Relaxed structures from a DFT study of As in place of N at the 180° domain wall on (11-20) in wurtzite AlN

They can include metastable forms and reference structures, such as a clean host or a free molecule. Learned potentials proposed many of the starting structures, and made any amorphous part.

The defect with the wall at one place (Al120AsN119), relaxed in r2SCAN+rVV10:
240
Lattice="9.9454 0 0 0 10.7515 0 -0.0003 2.6871 23.3518" pbc="T T T"
N 2.799 2.968 0.823
Al 4.713 2.981 0.828
N 7.769 2.971 0.821
Al 9.684 2.981 0.83
N 0.315 4.741 0.838
Al 2.229 4.73 0.836
N 5.283 4.743 0.826
Al 7.197 4.733 0.831
N 2.799 8.346 0.823
N 7.769 8.348 0.823
Al 4.713 8.358 0.827
Al 9.682 8.36 0.832
N 0.313 10.119 0.824
Al 2.227 10.107 0.828
N 5.283 10.12 0.821
Al 7.197 10.11 0.826
N 2.81 0.279 2.349
Al 4.699 0.276 2.345
N 7.781 0.28 2.349
Al 9.671 0.277 2.345
Al 2.212 2.062 2.346
Al 7.185 2.063 2.345
Al 4.699 5.652 2.349
N 0.323 7.435 2.349
Al 2.213 7.438 2.345
N 5.295 7.436 2.349
Al 7.184 7.439 2.345
N 0.323 2.059 2.351
N 5.296 2.06 2.351
N 2.811 5.654 2.355
N 7.781 5.655 2.353
Al 9.671 5.652 2.353
N 2.805 2.961 3.896
Al 4.701 2.962 3.897
N 7.777 2.962 3.896
Al 9.674 2.963 3.896
N 0.318 4.752 3.9
Al 2.215 4.751 3.899
N 5.291 4.752 3.898
Al 7.187 4.752 3.899
N 2.805 8.338 3.894
Al 4.7 8.339 3.894
N 7.777 8.338 3.893
Al 9.673 8.339 3.89
N 0.318 10.129 3.893
Al 2.214 10.127 3.894
N 5.291 10.129 3.895
Al 7.187 10.128 3.894
N 0.323 2.06 5.44
Al 2.213 2.062 5.447
N 5.295 2.06 5.443
Al 7.184 2.064 5.446
N 2.809 5.653 5.444
Al 4.699 5.651 5.448
N 7.782 5.655 5.445
Al 9.671 5.651 5.448
N 0.323 7.435 5.43
Al 2.212 7.437 5.442
N 5.295 7.435 5.438
Al 7.183 7.439 5.442
N 2.809 11.03 5.439
Al 4.698 11.028 5.446
N 7.781 11.031 5.44
Al 9.671 11.029 5.441
Al 9.677 8.36 6.941
N 2.8 2.968 6.97
Al 4.714 2.981 6.967
N 7.769 2.971 6.97
Al 9.683 2.982 6.96
N 0.314 4.741 6.968
Al 2.227 4.729 6.965
N 5.284 4.743 6.972
Al 7.198 4.732 6.968
N 2.801 8.345 6.963
Al 4.716 8.358 6.959
N 7.764 8.35 6.962
N 0.314 10.119 6.96
Al 2.228 10.106 6.96
N 5.282 10.121 6.97
Al 7.195 10.112 6.963
Al 2.901 2.043 8.603
Al 7.872 2.047 8.605
N 4.814 2.055 8.601
N 9.788 2.06 8.591
Al 0.413 5.666 8.598
N 2.329 5.655 8.598
Al 5.387 5.667 8.605
N 7.3 5.656 8.603
Al 2.906 7.415 8.589
N 4.817 7.429 8.589
Al 7.872 7.418 8.593
N 9.785 7.423 8.552
N 2.329 11.033 8.592
Al 5.385 11.044 8.605
N 7.299 11.036 8.596
Al 0.414 11.052 8.586
Al 0.426 8.338 10.047
Al 0.427 2.975 10.111
N 2.318 2.964 10.127
Al 5.401 2.963 10.124
N 7.289 2.967 10.13
Al 2.912 4.748 10.123
N 4.804 4.746 10.129
Al 7.89 4.751 10.13
N 9.777 4.754 10.125
N 2.315 8.337 10.106
Al 5.406 8.335 10.112
N 7.291 8.338 10.118
Al 2.916 10.121 10.115
N 4.804 10.119 10.129
Al 7.884 10.123 10.117
N 9.777 10.123 10.1
N 9.771 2.065 11.641
Al 2.928 7.419 11.64
N 4.802 7.419 11.647
N 9.779 7.45 11.582
Al 0.422 11.058 11.628
Al 2.918 2.058 11.671
N 4.811 2.061 11.675
Al 7.877 2.059 11.678
Al 0.412 5.645 11.691
N 2.312 5.638 11.683
Al 5.409 5.638 11.68
N 7.309 5.644 11.694
Al 7.872 7.448 11.686
N 2.319 11.025 11.663
Al 5.403 11.025 11.676
N 7.293 11.02 11.671
Al 0.538 8.475 12.972
Al 0.418 2.886 13.21
N 2.318 2.927 13.232
Al 5.402 2.941 13.236
N 7.295 2.935 13.241
Al 2.925 4.713 13.207
N 4.801 4.724 13.208
N 9.779 4.655 13.207
N 2.406 8.361 13.178
Al 5.3 8.352 13.199
N 7.175 8.356 13.187
Al 7.871 10.111 13.226
Al 2.926 10.164 13.228
N 4.801 10.162 13.237
N 9.779 10.193 13.172
Al 7.872 4.737 13.255
Al 7.886 2.045 14.798
N 9.785 2.037 14.798
Al 2.907 2.051 14.798
N 4.808 2.062 14.798
Al 0.535 5.335 14.799
N 2.405 5.565 14.799
Al 5.299 5.591 14.799
N 7.174 5.576 14.799
Al 2.837 7.432 14.798
N 4.794 7.434 14.798
Al 7.464 7.432 14.798
As 9.735 7.436 14.798
Al 0.413 10.99 14.798
N 2.313 11.009 14.798
Al 5.408 11.023 14.798
N 7.307 11 14.798
Al 7.872 4.737 16.341
Al 0.418 2.886 16.386
N 2.318 2.927 16.365
Al 5.402 2.941 16.36
N 7.295 2.935 16.356
Al 2.925 4.713 16.39
N 4.801 4.723 16.389
N 9.779 4.655 16.391
N 2.406 8.361 16.419
Al 5.299 8.352 16.397
N 7.174 8.356 16.409
Al 7.871 10.111 16.369
Al 2.926 10.164 16.367
N 4.801 10.162 16.359
N 9.779 10.193 16.423
Al 0.538 8.476 16.623
Al 0.411 5.644 17.908
N 2.311 5.639 17.914
Al 5.408 5.636 17.919
N 7.307 5.644 17.903
N 4.801 7.418 17.948
Al 7.87 7.448 17.912
N 2.318 11.026 17.932
Al 5.402 11.024 17.922
N 7.293 11.02 17.924
Al 2.916 12.811 17.927
N 4.81 12.812 17.921
Al 7.876 12.811 17.921
Al 2.926 7.42 17.959
N 9.778 7.449 18.012
Al 0.421 11.057 17.969
N 9.77 12.816 17.955
Al 0.423 2.973 19.481
N 2.322 2.96 19.472
Al 5.397 2.961 19.468
N 7.292 2.962 19.468
Al 2.908 4.75 19.47
N 4.807 4.75 19.471
Al 7.887 4.753 19.462
N 9.781 4.759 19.476
Al 0.42 8.335 19.544
N 2.318 8.333 19.493
Al 5.402 8.332 19.479
N 7.294 8.333 19.48
Al 2.912 10.123 19.476
N 4.808 10.122 19.469
Al 7.88 10.124 19.473
N 9.781 10.127 19.497
Al 5.4 5.648 21.023
Al 0.426 5.65 21.03
N 2.317 5.652 21.02
N 7.289 5.651 21.015
Al 2.917 7.435 21.04
N 4.804 7.433 21.027
Al 7.882 7.435 21.032
Al 0.428 11.032 21.04
N 2.317 11.029 21.022
Al 5.399 11.025 21.022
N 7.288 11.03 21.02
Al 2.914 12.813 21.024
N 4.803 12.81 21.016
Al 7.885 12.815 21.021
N 9.775 12.815 21.025
N 9.769 7.429 21.065
Al 0.413 2.982 22.547
N 2.328 2.968 22.547
Al 5.386 2.98 22.54
N 7.299 2.97 22.545
Al 2.9 4.73 22.543
N 4.814 4.742 22.547
Al 7.872 4.731 22.54
Al 5.386 8.357 22.547
Al 2.901 10.107 22.545
N 4.814 10.119 22.546
Al 7.871 10.109 22.544
N 9.786 4.741 22.552
N 2.328 8.346 22.559
N 7.297 8.348 22.553
Al 0.413 8.359 22.568
N 9.786 10.12 22.556

The defect with the wall at one place (Al120AsN119), relaxed in r2SCAN+rVV10:
240
Lattice="9.9454 0 0 0 10.7515 0 -0.0003 2.6871 23.3518" pbc="T T T"
N 2.802 2.973 0.802
Al 4.715 2.981 0.811
N 7.772 2.97 0.798
Al 9.687 2.988 0.792
N 0.313 4.748 0.797
Al 2.229 4.736 0.811
N 5.286 4.743 0.807
Al 7.2 4.732 0.809
N 2.8 8.344 0.809
N 7.771 8.343 0.804
Al 4.714 8.355 0.811
Al 9.687 8.355 0.804
N 0.316 10.111 0.758
Al 2.229 10.106 0.799
N 5.283 10.117 0.795
Al 7.195 10.103 0.795
N 2.809 0.275 2.324
Al 4.694 0.271 2.318
N 7.785 0.274 2.312
Al 9.675 0.275 2.253
N 0.323 2.06 2.306
Al 2.216 2.06 2.323
N 5.296 2.055 2.335
Al 7.185 2.058 2.321
N 2.812 5.656 2.336
Al 4.7 5.651 2.33
N 7.783 5.652 2.333
Al 9.674 5.663 2.317
N 0.323 7.442 2.33
Al 2.21 7.44 2.336
N 5.297 7.435 2.335
Al 7.189 7.436 2.329
Al 9.679 2.995 3.834
N 0.33 4.754 3.847
N 0.321 10.138 3.788
Al 7.173 10.107 3.846
N 2.807 2.956 3.878
Al 4.698 2.962 3.882
N 7.782 2.962 3.869
Al 2.224 4.747 3.884
N 5.29 4.75 3.881
Al 7.183 4.746 3.877
N 2.792 8.332 3.9
Al 4.691 8.326 3.886
N 7.789 8.327 3.889
Al 9.688 8.333 3.897
Al 2.228 10.136 3.892
N 5.298 10.107 3.853
Al 9.562 11.164 5.178
Al 2.23 2.048 5.433
N 0.321 2.13 5.379
N 5.299 2.099 5.443
Al 7.175 2.101 5.434
N 2.806 5.624 5.447
Al 4.699 5.629 5.442
N 7.783 5.615 5.438
Al 9.682 5.574 5.416
N 0.322 7.344 5.413
N 5.3 7.412 5.415
Al 7.176 7.402 5.413
N 2.925 11.045 5.394
Al 4.801 11.04 5.405
N 7.694 11.049 5.384
Al 2.229 7.426 5.461
N 2.793 2.937 7.004
N 7.788 2.945 7.004
Al 9.688 2.927 7.004
Al 4.693 2.96 7.004
N 0.316 4.725 7.004
Al 2.215 4.734 7.004
Al 7.194 4.74 7.004
N 5.293 4.75 7.004
Al 9.565 8.023 7.005
N 2.926 8.265 7.004
Al 4.802 8.28 7.005
N 7.695 8.254 7.004
As 0.366 10.125 7.004
Al 2.636 10.121 7.004
N 5.308 10.122 7.004
Al 7.265 10.12 7.004
Al 2.229 7.425 8.547
Al 2.23 2.048 8.575
N 0.322 2.13 8.629
N 5.3 2.099 8.565
Al 7.175 2.101 8.573
N 2.806 5.624 8.562
Al 4.699 5.629 8.566
N 7.783 5.615 8.57
Al 9.682 5.574 8.592
N 0.322 7.344 8.597
N 5.3 7.412 8.595
Al 7.176 7.402 8.596
N 2.926 11.045 8.615
Al 4.802 11.04 8.602
N 7.694 11.049 8.625
Al 9.563 11.164 8.829
N 2.808 2.957 10.13
Al 4.699 2.961 10.128
N 7.782 2.963 10.138
Al 2.224 4.748 10.127
N 5.29 4.749 10.126
Al 7.184 4.747 10.133
N 2.793 8.332 10.108
Al 4.693 8.325 10.125
N 7.79 8.328 10.119
Al 9.69 8.332 10.114
Al 2.23 10.136 10.117
Al 9.68 2.994 10.175
N 0.331 4.753 10.161
N 0.323 10.137 10.218
N 5.3 10.106 10.154
Al 7.175 10.108 10.164
N 0.32 2.063 11.703
Al 2.22 2.061 11.679
N 5.293 2.059 11.675
Al 7.188 2.06 11.681
Al 4.703 5.649 11.674
N 7.779 5.649 11.678
N 2.808 5.651 11.675
Al 9.677 5.661 11.687
N 0.319 7.447 11.682
Al 2.214 7.441 11.668
N 5.293 7.439 11.677
Al 7.192 7.439 11.675
N 2.807 11.021 11.686
Al 4.699 11.02 11.685
N 7.783 11.021 11.699
Al 9.68 11.023 11.749
N 2.812 2.967 13.226
Al 4.701 2.962 13.227
N 7.783 2.965 13.228
Al 9.673 2.969 13.245
N 5.297 4.746 13.222
Al 7.186 4.749 13.23
N 0.325 4.751 13.231
Al 2.215 4.752 13.227
N 2.811 8.339 13.22
Al 4.7 8.337 13.229
N 7.784 8.34 13.226
Al 9.675 8.338 13.236
Al 2.218 10.123 13.238
N 5.296 10.121 13.233
Al 7.184 10.123 13.246
N 0.331 10.117 13.271
Al 2.23 2.045 14.749
Al 4.715 5.668 14.745
Al 2.228 7.419 14.746
Al 7.2 7.418 14.749
Al 7.2 2.044 14.751
N 0.314 2.056 14.762
N 5.287 2.056 14.752
N 2.801 5.658 14.751
N 7.772 5.657 14.753
Al 9.687 5.67 14.752
N 0.314 7.429 14.757
N 5.286 7.43 14.752
N 2.803 11.036 14.759
Al 4.715 11.046 14.753
N 7.773 11.034 14.764
Al 9.688 11.047 14.774
Al 0.418 2.984 16.389
N 2.332 2.972 16.381
Al 5.387 2.982 16.384
N 7.301 2.97 16.381
Al 2.903 4.734 16.384
N 4.817 4.744 16.379
Al 7.873 4.731 16.386
N 9.788 4.743 16.382
N 2.331 8.346 16.379
N 7.301 8.344 16.381
Al 0.417 8.357 16.387
Al 5.387 8.356 16.385
Al 2.903 10.108 16.389
N 4.817 10.118 16.384
Al 7.871 10.105 16.394
N 9.785 10.116 16.396
Al 2.916 2.062 17.902
Al 7.888 2.062 17.903
Al 0.43 5.652 17.902
N 2.319 5.655 17.906
Al 5.402 5.651 17.903
N 7.291 5.654 17.907
Al 2.915 7.439 17.903
N 4.805 7.435 17.908
Al 7.888 7.437 17.904
N 9.778 7.435 17.909
Al 0.43 11.027 17.91
N 2.319 11.03 17.911
Al 5.401 11.027 17.906
N 7.29 11.03 17.913
N 4.805 12.811 17.906
N 9.777 12.81 17.906
Al 0.427 2.963 19.448
N 2.323 2.962 19.451
Al 5.4 2.962 19.451
N 7.296 2.961 19.451
Al 2.913 4.752 19.452
N 4.809 4.753 19.453
Al 7.886 4.751 19.452
N 9.783 4.753 19.451
Al 0.426 8.338 19.453
N 2.323 8.337 19.454
Al 5.399 8.338 19.454
N 7.296 8.336 19.454
Al 2.913 10.127 19.456
N 4.809 10.127 19.456
Al 7.886 10.126 19.457
N 9.782 10.127 19.457
Al 0.43 5.653 20.999
N 2.319 5.655 20.998
Al 5.402 5.652 21.003
N 7.291 5.654 20.997
Al 2.916 7.439 21.004
N 4.805 7.435 21
Al 7.888 7.437 21.004
N 9.777 7.435 20.998
Al 0.429 11.027 21.006
N 2.319 11.03 21.003
Al 5.401 11.026 21.006
N 7.291 11.029 21.002
Al 2.918 12.814 21
N 4.806 12.81 20.995
Al 7.888 12.813 21
N 9.777 12.81 20.988
Al 0.424 2.984 22.499
N 2.337 2.974 22.52
Al 5.385 2.982 22.517
N 7.299 2.969 22.52
Al 2.905 4.736 22.521
N 4.819 4.745 22.528
Al 7.872 4.73 22.518
N 9.787 4.743 22.518
N 2.331 8.346 22.528
N 7.301 8.344 22.528
Al 0.417 8.358 22.518
Al 5.386 8.356 22.525
Al 2.902 10.108 22.526
N 4.816 10.118 22.53
Al 7.873 10.105 22.523
N 9.786 10.116 22.525

The defect with the wall at one place (Al120AsN119), relaxed in r2SCAN+rVV10:
240
Lattice="9.9454 0 0 0 10.7515 0 -0.0003 2.6871 23.3518" pbc="T T T"
N 2.799 2.972 0.811
Al 4.712 2.983 0.816
N 7.769 2.972 0.811
Al 9.683 2.984 0.813
N 0.311 4.744 0.811
Al 2.226 4.733 0.817
N 5.283 4.745 0.813
Al 7.197 4.734 0.817
N 2.798 8.346 0.815
N 7.769 8.347 0.813
Al 4.712 8.358 0.82
Al 9.684 8.358 0.819
N 0.312 10.118 0.818
Al 2.226 10.107 0.823
N 5.283 10.119 0.816
Al 7.197 10.108 0.821
N 2.809 0.279 2.345
Al 4.698 0.276 2.339
N 7.781 0.279 2.343
Al 9.67 0.276 2.337
N 0.323 2.059 2.329
Al 2.212 2.062 2.332
N 5.294 2.06 2.337
Al 7.183 2.063 2.332
N 2.809 5.655 2.339
Al 4.698 5.652 2.336
N 7.78 5.656 2.34
Al 9.67 5.654 2.332
N 0.322 7.436 2.34
Al 2.212 7.439 2.337
N 5.295 7.436 2.342
Al 7.184 7.439 2.337
N 2.804 2.962 3.88
Al 4.699 2.963 3.881
N 7.775 2.963 3.88
Al 9.671 2.965 3.866
N 0.316 4.755 3.879
Al 2.213 4.752 3.883
N 5.289 4.754 3.887
Al 7.185 4.753 3.886
N 2.804 8.336 3.889
Al 4.7 8.338 3.889
N 7.776 8.337 3.888
Al 9.673 8.339 3.885
N 0.318 10.128 3.886
Al 2.214 10.126 3.89
N 5.29 10.128 3.89
Al 7.186 10.128 3.89
N 0.323 2.058 5.398
Al 2.211 2.06 5.427
N 5.292 2.057 5.423
Al 7.178 2.062 5.429
N 2.808 5.654 5.429
Al 4.697 5.652 5.439
N 7.779 5.655 5.433
Al 9.67 5.656 5.427
N 0.322 7.439 5.431
Al 2.213 7.439 5.441
N 5.293 7.436 5.436
Al 7.182 7.44 5.439
N 2.807 11.026 5.44
Al 4.699 11.024 5.443
N 7.782 11.032 5.434
Al 9.671 11.029 5.434
N 2.801 2.961 6.949
Al 4.717 2.977 6.945
Al 9.66 2.983 6.894
N 0.316 4.738 6.942
Al 2.233 4.724 6.947
Al 9.675 8.367 6.946
N 7.753 2.973 6.951
N 5.276 4.744 6.966
Al 7.19 4.735 6.957
N 2.802 8.347 6.966
N 7.763 8.347 6.963
Al 4.719 8.361 6.962
N 0.305 10.124 6.962
Al 2.214 10.105 6.962
N 5.296 10.122 6.967
Al 7.21 10.113 6.963
N 9.796 2.059 8.497
Al 0.412 5.704 8.549
Al 2.924 2.013 8.566
N 4.813 2.031 8.566
Al 7.869 2.055 8.602
N 2.327 5.657 8.579
Al 5.391 5.672 8.6
N 7.298 5.657 8.591
Al 2.909 7.414 8.594
N 4.819 7.432 8.594
Al 7.869 7.418 8.597
N 9.78 7.435 8.561
Al 0.398 11.034 8.615
N 2.314 11.017 8.607
Al 5.406 11.034 8.605
N 7.323 11.028 8.609
Al 0.547 3.103 9.852
N 2.406 2.986 10.072
Al 5.308 2.978 10.091
N 7.178 2.985 10.08
Al 7.877 4.734 10.117
Al 2.931 4.783 10.12
N 4.8 4.782 10.135
N 9.778 4.812 10.067
Al 0.424 8.266 10.107
N 2.316 8.305 10.132
Al 5.408 8.32 10.13
N 7.293 8.316 10.139
N 9.775 10.028 10.107
Al 2.931 10.084 10.101
N 4.8 10.097 10.107
Al 7.877 10.111 10.149
Al 2.838 2.055 11.695
N 4.795 2.06 11.692
Al 7.47 2.057 11.694
As 9.741 2.066 11.685
Al 0.415 5.612 11.694
N 2.314 5.63 11.692
Al 5.41 5.647 11.696
N 7.31 5.623 11.693
Al 2.909 7.425 11.697
N 4.81 7.438 11.694
Al 7.888 7.42 11.695
N 9.787 7.411 11.694
Al 0.537 10.713 11.697
N 2.408 10.939 11.695
Al 5.301 10.969 11.697
N 7.177 10.953 11.694
Al 7.873 10.113 13.237
N 2.407 2.984 13.315
Al 5.301 2.975 13.291
N 7.177 2.98 13.303
Al 7.872 4.735 13.264
Al 2.927 4.787 13.263
N 4.802 4.786 13.255
N 9.78 4.817 13.319
Al 0.419 8.261 13.282
N 2.319 8.302 13.261
Al 5.403 8.316 13.257
N 7.296 8.311 13.252
N 9.78 10.031 13.286
Al 2.926 10.088 13.286
N 4.802 10.099 13.285
Al 0.538 3.098 13.517
N 4.802 2.042 14.844
Al 7.872 2.071 14.807
N 2.32 5.65 14.828
Al 5.403 5.648 14.818
N 7.294 5.644 14.819
Al 2.918 7.434 14.823
N 4.811 7.436 14.817
Al 7.878 7.435 14.816
Al 0.412 11.019 14.804
N 2.312 11.014 14.81
Al 5.409 11.012 14.815
N 7.308 11.019 14.799
Al 2.927 2.043 14.854
N 9.779 2.072 14.908
Al 0.422 5.681 14.864
N 9.771 7.44 14.851
Al 0.421 2.959 16.439
N 2.319 2.958 16.388
Al 5.403 2.955 16.376
N 7.294 2.958 16.375
Al 2.913 4.748 16.373
N 4.808 4.746 16.364
Al 7.881 4.749 16.37
N 9.781 4.75 16.392
Al 0.424 8.348 16.378
N 2.322 8.337 16.367
Al 5.398 8.335 16.365
N 7.293 8.338 16.364
Al 2.909 10.127 16.367
N 4.808 10.125 16.366
Al 7.887 10.129 16.36
N 9.782 10.133 16.371
Al 7.88 2.062 17.925
N 2.322 5.65 17.92
Al 5.397 5.647 17.915
Al 0.425 5.654 17.932
N 7.293 5.65 17.917
Al 2.911 7.44 17.918
N 4.808 7.437 17.914
Al 7.882 7.441 17.914
N 9.78 7.443 17.923
Al 0.423 11.023 17.923
N 2.321 11.024 17.917
Al 5.397 11.021 17.916
N 7.293 11.022 17.912
Al 2.914 12.813 17.932
N 4.809 12.812 17.925
N 9.775 12.809 17.961
Al 0.425 2.963 19.489
N 2.321 2.962 19.476
Al 5.397 2.961 19.469
N 7.292 2.962 19.471
Al 2.912 4.752 19.467
N 4.807 4.752 19.465
Al 7.882 4.752 19.465
N 9.78 4.753 19.475
Al 0.424 8.338 19.468
N 2.321 8.336 19.466
Al 5.397 8.336 19.462
N 7.293 8.336 19.464
Al 2.911 10.126 19.465
N 4.807 10.126 19.465
Al 7.883 10.126 19.461
N 9.78 10.126 19.47
Al 0.427 5.653 21.021
N 2.316 5.654 21.013
Al 5.4 5.652 21.015
N 7.288 5.654 21.011
Al 2.914 7.438 21.016
N 4.803 7.435 21.01
Al 7.885 7.438 21.015
N 9.775 7.436 21.014
Al 0.426 11.027 21.02
N 2.316 11.029 21.012
Al 5.4 11.026 21.016
N 7.289 11.029 21.01
Al 2.914 12.812 21.023
N 4.803 12.81 21.015
Al 7.885 12.813 21.021
N 9.774 12.809 21.027
Al 0.413 2.982 22.542
N 2.328 2.971 22.544
Al 5.385 2.981 22.536
N 7.298 2.97 22.542
Al 2.9 4.732 22.534
N 4.814 4.743 22.537
Al 7.87 4.732 22.532
N 9.785 4.742 22.538
N 2.327 8.346 22.538
N 7.299 8.346 22.538
Al 0.413 8.358 22.534
Al 5.385 8.357 22.532
Al 2.9 10.107 22.534
N 4.814 10.119 22.539
Al 7.871 10.107 22.533
N 9.785 10.118 22.541

The defect with the wall at one place (Al120AsN119), relaxed in r2SCAN+rVV10:
240
Lattice="9.9454 0 0 0 10.7515 0 -0.0003 2.6871 23.3518" pbc="T T T"
N 2.8 2.972 0.808
Al 4.713 2.982 0.815
N 7.77 2.972 0.812
Al 9.684 2.984 0.813
N 0.312 4.744 0.811
Al 2.227 4.733 0.816
N 5.285 4.744 0.812
Al 7.198 4.733 0.818
N 2.799 8.346 0.812
N 7.771 8.347 0.814
Al 4.713 8.357 0.819
Al 9.684 8.358 0.819
N 0.313 10.118 0.817
Al 2.227 10.107 0.821
N 5.285 10.118 0.815
Al 7.199 10.108 0.822
N 2.811 0.278 2.341
Al 4.7 0.275 2.337
N 7.782 0.278 2.345
Al 9.672 0.276 2.337
N 0.324 2.059 2.328
Al 2.213 2.062 2.326
N 5.297 2.059 2.335
Al 7.185 2.062 2.334
N 2.81 5.655 2.337
Al 4.699 5.652 2.334
N 7.782 5.655 2.34
Al 9.671 5.654 2.331
N 0.324 7.436 2.339
Al 2.213 7.438 2.334
N 5.296 7.435 2.341
Al 7.185 7.439 2.337
N 2.808 2.962 3.872
Al 4.704 2.961 3.88
N 7.777 2.964 3.884
Al 9.673 2.964 3.868
N 0.32 4.753 3.878
Al 2.217 4.751 3.882
N 5.292 4.752 3.885
Al 7.188 4.754 3.888
N 2.807 8.337 3.884
Al 4.704 8.336 3.89
N 7.778 8.338 3.889
Al 9.675 8.338 3.885
N 0.32 10.127 3.885
Al 2.217 10.126 3.887
N 5.293 10.126 3.887
Al 7.189 10.128 3.894
N 0.318 2.062 5.399
Al 2.214 2.062 5.411
N 5.298 2.06 5.422
Al 7.191 2.062 5.431
N 2.805 5.65 5.428
Al 4.702 5.649 5.431
N 7.778 5.65 5.436
Al 9.675 5.652 5.421
N 0.318 7.443 5.431
Al 2.216 7.439 5.428
N 5.294 7.438 5.437
Al 7.19 7.443 5.438
N 2.807 11.022 5.435
Al 4.706 11.022 5.434
N 7.781 11.025 5.442
Al 9.676 11.026 5.431
N 2.824 2.968 6.94
Al 9.67 2.957 6.939
Al 4.701 2.963 6.96
N 7.776 2.958 6.99
N 0.32 4.744 6.967
Al 2.215 4.746 6.976
N 5.295 4.746 6.98
Al 7.181 4.747 6.985
N 2.814 8.337 6.976
Al 4.704 8.338 6.987
N 7.782 8.345 6.99
Al 9.67 8.351 6.979
N 0.317 10.131 6.984
Al 2.204 10.114 6.979
N 5.308 10.12 6.98
Al 7.199 10.135 7.004
N 0.392 2.055 8.408
Al 2.306 2.013 8.454
N 5.231 2.039 8.493
Al 7.153 2.054 8.522
N 2.803 5.65 8.501
Al 4.719 5.674 8.504
N 7.753 5.657 8.508
Al 9.655 5.696 8.463
N 0.322 7.425 8.476
Al 2.232 7.407 8.494
N 5.283 7.435 8.516
Al 7.195 7.422 8.513
N 2.801 10.992 8.511
Al 4.711 11.016 8.504
N 7.779 11.052 8.542
Al 9.704 11.054 8.533
Al 0.551 3.145 9.893
N 2.442 2.981 10.075
Al 5.26 2.995 10.12
N 7.153 3.012 10.126
N 9.796 4.823 10.096
Al 0.401 8.27 10.134
N 9.784 10.018 10.12
Al 2.918 10.05 10.133
N 4.809 10.086 10.132
Al 7.863 4.721 10.151
Al 2.925 4.771 10.158
N 4.809 4.79 10.159
N 2.322 8.297 10.151
Al 5.394 8.334 10.165
N 7.303 8.323 10.16
Al 7.863 10.102 10.174
Al 2.84 2.048 11.69
N 4.783 2.052 11.701
Al 7.462 2.063 11.698
As 9.727 2.057 11.672
Al 0.415 5.622 11.703
N 2.307 5.633 11.702
N 7.307 5.633 11.699
Al 5.415 5.651 11.695
Al 2.91 7.42 11.695
N 4.804 7.433 11.702
Al 7.888 7.424 11.696
N 9.779 7.411 11.704
Al 0.535 10.713 11.69
N 2.398 10.94 11.693
Al 5.303 10.971 11.695
N 7.173 10.962 11.698
Al 7.871 10.116 13.24
N 2.401 2.982 13.31
Al 5.297 2.976 13.296
N 7.172 2.983 13.309
Al 7.869 4.737 13.269
Al 2.925 4.784 13.269
N 4.8 4.786 13.257
N 9.777 4.816 13.321
Al 0.418 8.266 13.286
N 2.317 8.301 13.262
Al 5.401 8.318 13.262
N 7.294 8.314 13.255
N 9.778 10.036 13.286
Al 2.923 10.088 13.287
N 4.799 10.101 13.285
Al 0.531 3.095 13.506
N 4.798 2.042 14.846
Al 7.869 2.073 14.809
N 2.317 5.65 14.83
Al 5.401 5.648 14.819
N 7.291 5.646 14.822
Al 2.915 7.434 14.824
N 4.809 7.436 14.819
Al 7.875 7.437 14.818
Al 0.41 11.02 14.804
N 2.309 11.014 14.809
Al 5.405 11.013 14.816
N 7.305 11.021 14.8
Al 2.922 2.044 14.852
N 9.776 2.073 14.901
Al 0.419 5.68 14.866
N 9.77 7.44 14.852
Al 0.418 2.959 16.436
N 2.316 2.958 16.387
Al 5.4 2.956 16.377
N 7.292 2.958 16.377
Al 2.911 4.748 16.374
N 4.806 4.746 16.366
Al 7.879 4.75 16.372
N 9.779 4.75 16.393
Al 0.422 8.348 16.38
N 2.32 8.337 16.368
Al 5.396 8.336 16.367
N 7.291 8.34 16.366
Al 2.907 10.127 16.367
N 4.806 10.126 16.367
Al 7.885 10.13 16.361
N 9.78 10.134 16.371
Al 7.878 2.062 17.925
Al 5.395 5.647 17.916
Al 0.423 5.654 17.933
N 2.32 5.65 17.921
N 7.291 5.651 17.919
Al 2.91 7.44 17.918
N 4.806 7.438 17.915
Al 7.881 7.442 17.916
N 9.779 7.443 17.924
Al 0.421 11.024 17.923
N 2.32 11.025 17.917
Al 5.396 11.022 17.917
N 7.292 11.023 17.913
Al 2.912 12.813 17.931
N 4.807 12.812 17.925
N 9.773 12.809 17.959
Al 0.424 2.963 19.487
N 2.321 2.962 19.475
Al 5.396 2.961 19.469
N 7.291 2.962 19.472
Al 2.911 4.752 19.467
N 4.806 4.751 19.465
Al 7.881 4.752 19.465
N 9.779 4.753 19.475
Al 0.423 8.339 19.468
N 2.32 8.337 19.466
Al 5.396 8.336 19.462
N 7.292 8.337 19.465
Al 2.91 10.126 19.464
N 4.806 10.126 19.465
Al 7.882 10.127 19.462
N 9.779 10.126 19.47
Al 0.427 5.653 21.021
N 2.316 5.655 21.012
Al 5.4 5.652 21.015
N 7.288 5.655 21.012
Al 2.914 7.438 21.016
N 4.803 7.435 21.01
Al 7.885 7.438 21.016
N 9.775 7.436 21.014
Al 0.426 11.027 21.019
N 2.316 11.029 21.012
Al 5.4 11.026 21.016
N 7.289 11.029 21.01
Al 2.914 12.812 21.022
N 4.803 12.81 21.015
Al 7.885 12.813 21.021
N 9.774 12.809 21.026
Al 0.413 2.982 22.541
N 2.327 2.971 22.543
Al 5.386 2.981 22.536
N 7.299 2.97 22.543
Al 2.901 4.731 22.532
N 4.814 4.742 22.536
Al 7.871 4.732 22.533
N 9.785 4.743 22.538
N 2.327 8.347 22.537
N 7.3 8.346 22.538
Al 0.413 8.358 22.533
Al 5.386 8.357 22.532
Al 2.9 10.107 22.533
N 4.814 10.118 22.538
Al 7.872 10.108 22.534
N 9.785 10.118 22.54
